Relaxed structures from a DFT study of these cases:
- solid Ni(C6H9O2)2 (C6H9O2 has SMILES CC(=O)C(C)=C(C)[O-]); molecular crystal, 1 formula unit per primitive cell
- gaseous Ni(C6H9O2)2 (C6H9O2 has SMILES CC(=O)C(C)=C(C)[O-]); 1 formula unit per primitive cell

They can include metastable forms, forms that only their symmetry keeps from distorting, and reference structures, such as a clean host or a free molecule. Many lattices were held, and may come from another functional.

The crystal (Ni(C6H9O2)2), relaxed in rev-vdW-DF2 with the lattice free:
{"group": "P-1", "cell": {"a": 4.913, "b": 7.957, "c": 8.83, "alpha": 110.79, "beta": 91.99, "gamma": 106.62}, "sites": [["C", "2i", 0.2195, 0.9454, 0.6342], ["C", "2i", 0.2862, 0.6065, 0.6707], ["C", "2i", 0.3325, 0.8577, 0.1574], ["C", "2i", 0.3726, 0.6831, 0.1717], ["C", "2i", 0.4695, 0.962, 0.7499], ["C", "2i", 0.4973, 0.2015, 0.2346], ["H", "2i", 0.0364, 0.8181, 0.6141], ["H", "2i", 0.0746, 0.6037, 0.7101], ["H", "2i", 0.1398, 0.0669, 0.6839], ["H", "2i", 0.1898, 0.5564, 0.1022], ["H", "2i", 0.2625, 0.5753, 0.5381], ["H", "2i", 0.2766, 0.9392, 0.5127], ["H", "2i", 0.3529, 0.4969, 0.6947], ["H", "2i", 0.3989, 0.6987, 0.301], ["H", "2i", 0.4298, 0.337, 0.8769], ["Ni", "1a", 0, 0, 0], ["O", "2i", 0.1111, 0.8241, 0.0543], ["O", "2i", 0.2922, 0.2051, 0.141]]}

A free molecule (12 C, 18 H, 1 Ni and 4 O atoms), relaxed in rev-vdW-DF2:
35
pbc="F F F"
H -3.876 0.993 -1.325
H -3.617 2.759 -1.501
H -3.408 1.701 -2.905
H 2.572 2.812 -1.738
H 1.646 3.131 -3.235
H 1.436 4.193 -1.828
H 3.876 -0.993 1.325
H 3.617 -2.759 1.501
H 3.408 -1.701 2.905
H -2.572 -2.812 1.738
H -1.646 -3.131 3.235
H -1.436 -4.193 1.828
H -1.756 3.188 -3.78
H -1.965 4.246 -2.376
H -0.402 4.162 -3.197
H 1.756 -3.188 3.78
H 1.965 -4.246 2.376
H 0.402 -4.162 3.197
O -1.611 0.561 -0.662
O 0.968 1.306 -0.841
O 1.611 -0.561 0.662
O -0.968 -1.306 0.841
C -1.818 1.562 -1.447
C 0.52 2.24 -1.611
C 1.818 -1.562 1.447
C -0.52 -2.24 1.611
C -0.832 2.432 -1.956
C 0.832 -2.432 1.956
C -3.267 1.762 -1.814
C 1.608 3.149 -2.135
C 3.267 -1.762 1.814
C -1.608 -3.149 2.135
C -1.256 3.559 -2.869
C 1.256 -3.559 2.869
Ni 0 0 0

A free molecule (12 C, 18 H, 1 Ni and 4 O atoms), relaxed in rev-vdW-DF2:
35
pbc="F F F"
H -1.453 -2.763 -3.582
H -0.869 -4.04 -2.499
H -2.216 -2.974 -1.979
H 3.944 -0.409 -1.398
H 3.846 -2.077 -2.055
H 3.523 -0.691 -3.112
H 0.869 4.04 2.499
H 2.216 2.974 1.979
H 1.453 2.763 3.582
H -3.944 0.409 1.398
H -3.846 2.077 2.055
H -3.523 0.691 3.112
H 2.355 -2.451 -3.993
H 1.897 -3.869 -3.035
H 0.735 -3.126 -4.146
H -1.897 3.869 3.035
H -0.735 3.126 4.146
H -2.355 2.451 3.993
O -0.828 -1.3 -0.987
O 1.646 -0.27 -0.753
O 0.828 1.3 0.987
O -1.646 0.27 0.753
C -0.299 -2.035 -1.905
C 1.944 -1.101 -1.693
C 0.299 2.035 1.905
C -1.944 1.101 1.693
C 1.044 -1.981 -2.326
C -1.044 1.981 2.326
C -1.267 -3.014 -2.525
C 3.402 -1.07 -2.084
C 1.267 3.014 2.525
C -3.402 1.07 2.084
C 1.531 -2.901 -3.424
C -1.531 2.901 3.424
Ni 0 0 0

A free molecule (12 C, 18 H, 1 Ni and 4 O atoms), relaxed in rev-vdW-DF2:
35
pbc="F F F"
H 1.44 1.051 3.819
H 3.144 1.287 3.326
H 2.066 2.689 3.432
H 2.03 2.477 -2.707
H 2.477 3.81 -1.596
H 3.615 2.478 -1.88
H -1.52 -0.968 -3.811
H -3.189 -1.366 -3.292
H -1.995 -2.661 -3.458
H -2.082 -2.41 2.72
H -2.421 -3.8 1.644
H -3.636 -2.521 1.84
H 3.042 4.015 1.524
H 4.163 2.659 1.737
H 3.992 3.419 0.155
H -3.031 -3.93 -1.71
H -4.244 -2.645 -1.584
H -3.827 -3.61 -0.164
O 0.753 0.543 1.577
O 0.999 1.13 -1.037
O -0.768 -0.527 -1.575
O -1.013 -1.116 1.038
C 1.698 1.407 1.727
C 1.921 1.943 -0.643
C -1.702 -1.402 -1.725
C -1.923 -1.942 0.644
C 2.333 2.123 0.692
C -2.322 -2.136 -0.693
C 2.106 1.622 3.163
C 2.547 2.726 -1.774
C -2.122 -1.609 -3.158
C -2.553 -2.715 1.779
C 3.432 3.101 1.042
C -3.406 -3.126 -1.052
Ni -0.006 0.006 0.001
